Relaxed surfaces of ReZr8 (C2/m)

Miller indices refer to the conventional cell with roughly a = 11.5 Å, b = 3.3 Å, c = 21.9 Å, beta = 106.0°. A slab's termination, or an adsorbate's site, needn't be the most stable one. Unless it was free, the lattice is the bulk crystal's, which may come from another functional.

A (001) slab (2 Re and 16 Zr atoms), relaxed in r2SCAN:
18
Lattice="3.3299 0 0 1.665 5.7291 0 0 0 34.4132" pbc="T T F"
Zr 1.665 2.158 7.603
Zr 1.665 5.315 8.469
Re 3.33 3.116 9.444
Zr 1.665 1.068 10.63
Zr 1.665 4.214 11.413
Zr 3.33 2.345 13.261
Zr 3.33 5.51 13.8
Zr 1.665 3.635 15.717
Zr 3.33 1.047 16.239
Zr 3.33 4.925 18.174
Zr 1.665 2.336 18.696
Zr 3.33 0.461 20.613
Zr 3.33 3.626 21.152
Zr 1.665 1.758 23
Zr 1.665 4.904 23.783
Re 3.33 2.856 24.969
Zr 1.665 0.657 25.944
Zr 1.665 3.813 26.81

A (20-1) slab (4 Re and 32 Zr atoms), relaxed in r2SCAN:
36
Lattice="3.3299 0 0 1.665 21.0124 0 0 0 25.6624" pbc="T T F"
Zr 3.33 7.363 7.578
Zr 1.665 1.786 8.026
Zr 3.33 11.205 8.104
Zr 1.665 17.113 8.218
Zr 1.665 4.843 8.681
Zr 1.665 20.26 8.984
Zr 3.33 14.519 9.252
Zr 1.665 8.999 9.429
Re 3.33 2.781 9.876
Re 3.33 18.183 10.021
Zr 1.665 12.074 10.488
Zr 3.33 6.485 10.638
Zr 1.665 0.787 11.057
Zr 1.665 16.207 11.196
Zr 1.665 4.004 11.843
Zr 3.33 9.645 11.939
Zr 1.665 19.293 12.079
Zr 3.33 13.895 12.438
Zr 1.665 7.25 13.224
Zr 3.33 1.851 13.584
Zr 1.665 11.5 13.724
Zr 3.33 17.141 13.819
Zr 3.33 4.938 14.467
Zr 3.33 20.357 14.605
Zr 1.665 14.66 15.024
Zr 3.33 9.07 15.174
Re 1.665 2.961 15.641
Re 1.665 18.363 15.786
Zr 3.33 12.145 16.233
Zr 1.665 6.626 16.41
Zr 3.33 0.884 16.678
Zr 3.33 16.302 16.982
Zr 3.33 4.032 17.444
Zr 1.665 9.939 17.558
Zr 3.33 19.359 17.636
Zr 1.665 13.782 18.084

A (100) slab (4 Re and 32 Zr atoms), relaxed in r2SCAN with the first 14 atoms held:
36
Lattice="3.3299 0 0 0 21.8432 0 0 0 25.9642" pbc="T T F"
Zr 0 11.325 11.091
Re 0 18.408 11.219
Zr 0 0.276 11.275
Zr 0 3.557 11.334
Zr 0 14.555 11.523
Zr 0 6.96 11.745
Zr 1.665 16.831 12.806
Zr 1.665 9.317 13.011
Zr 1.665 19.955 12.953
Zr 1.665 12.526 13.438
Zr 1.665 1.888 13.496
Zr 1.665 5.012 13.643
Zr 0 14.883 14.704
Zr 0 7.288 14.926
Zr 0 7.365 7.749
Zr 0 10.761 8.016
Zr 0 0.454 8.099
Zr 0 3.558 8.066
Zr 1.665 13.18 9.228
Re 1.665 1.958 9.61
Zr 1.665 5.61 9.571
Zr 1.665 16.754 9.749
Zr 1.665 20.066 9.691
Zr 1.665 8.939 9.809
Zr 0 18.264 15.104
Zr 0 21.647 15.124
Re 0 3.545 15.295
Zr 0 10.579 15.323
Zr 1.665 12.897 16.569
Zr 1.665 5.215 16.731
Re 1.665 19.955 16.737
Zr 1.665 1.868 16.753
Zr 1.665 16.265 16.952
Zr 1.665 8.706 17.055
Zr 0 18.455 18.325
Zr 0 21.476 18.286

A (10-1) slab (4 Re and 32 Zr atoms), relaxed in r2SCAN with the first 14 atoms held:
36
Lattice="3.3299 0 0 0 21.7156 0 0 0 26.4392" pbc="T T F"
Re 0 1.942 11.148
Zr 0 10.841 11.586
Zr 1.665 21.496 11.68
Zr 0 18.779 12.028
Zr 1.665 8.136 12.221
Zr 0 5.416 12.842
Zr 1.665 16.244 13.043
Zr 1.665 2.576 13.396
Zr 0 13.404 13.598
Zr 1.665 10.684 14.218
Zr 0 0.042 14.412
Zr 1.665 19.04 14.76
Zr 0 7.979 14.853
Re 0 16.879 15.291
Zr 0 17.717 7.751
Zr 1.665 15.009 8.142
Zr 0 12.179 8.701
Zr 1.665 1.533 9.06
Zr 0 20.549 9.281
Zr 1.665 9.572 9.408
Re 1.665 18.274 9.77
Zr 0 6.891 10.015
Zr 0 16.046 10.386
Zr 1.665 4.207 10.591
Zr 1.665 13.436 10.863
Zr 1.665 5.385 15.577
Zr 1.665 14.614 15.848
Zr 0 2.775 16.054
Zr 0 11.929 16.425
Re 1.665 0.546 16.67
Zr 1.665 9.248 17.031
Zr 0 19.987 17.158
Zr 1.665 17.288 17.379
Zr 0 6.642 17.738
Zr 1.665 3.811 18.297
Zr 0 1.104 18.688
